Relaxed structures: Cu3Sn with Ni on 6 of 30 Cu sites and In on 4 of 10 Sn sites

The cell and atoms relaxed within their starting symmetry. The learned potential PET-MAD chose the sites of any additives.

The crystal (Cu24In4Ni6Sn6), relaxed in r2SCAN:
{"group": "Pm", "cell": {"a": 5.448, "b": 4.308, "c": 23.286, "beta": 96.64}, "sites": [["Cu", "1a", 0.0291, 0, 0.061], ["Cu", "1a", 0.0395, 0, 0.5663], ["Cu", "1a", 0.1332, 0, 0.2634], ["Cu", "1a", 0.2167, 0, 0.9659], ["Cu", "1a", 0.2256, 0, 0.4627], ["Cu", "1a", 0.3399, 0, 0.6595], ["Cu", "1a", 0.3403, 0, 0.1704], ["Cu", "1a", 0.42, 0, 0.8575], ["Cu", "1a", 0.4279, 0, 0.3691], ["Cu", "1a", 0.6291, 0, 0.7641], ["Cu", "1a", 0.7461, 0, 0.967], ["Cu", "1a", 0.8361, 0, 0.1687], ["Cu", "1b", 0.159, 0.5, 0.831], ["Cu", "1b", 0.2494, 0.5, 0.029], ["Cu", "1b", 0.3654, 0.5, 0.2345], ["Cu", "1b", 0.5738, 0.5, 0.6336], ["Cu", "1b", 0.574, 0.5, 0.1405], ["Cu", "1b", 0.6648, 0.5, 0.3435], ["Cu", "1b", 0.7784, 0.5, 0.0308], ["Cu", "1b", 0.7805, 0.5, 0.5402], ["Cu", "1b", 0.8623, 0.5, 0.7374], ["Cu", "1b", 0.8726, 0.5, 0.2333], ["Cu", "1b", 0.9655, 0.5, 0.9349], ["Cu", "1b", 0.9679, 0.5, 0.4358], ["In", "1a", 0.5304, 0, 0.0675], ["In", "1a", 0.6404, 0, 0.2704], ["In", "1b", 0.0721, 0.5, 0.1327], ["In", "1b", 0.4671, 0.5, 0.9303], ["Ni", "1a", 0.1276, 0, 0.7633], ["Ni", "1a", 0.5407, 0, 0.5657], ["Ni", "1a", 0.9345, 0, 0.369], ["Ni", "1b", 0.0742, 0.5, 0.6342], ["Ni", "1b", 0.4636, 0.5, 0.4366], ["Ni", "1b", 0.6626, 0.5, 0.8311], ["Sn", "1a", 0.7249, 0, 0.466], ["Sn", "1a", 0.8439, 0, 0.6639], ["Sn", "1a", 0.9213, 0, 0.8619], ["Sn", "1b", 0.1607, 0.5, 0.337], ["Sn", "1b", 0.2805, 0.5, 0.5363], ["Sn", "1b", 0.3581, 0.5, 0.7337]]}
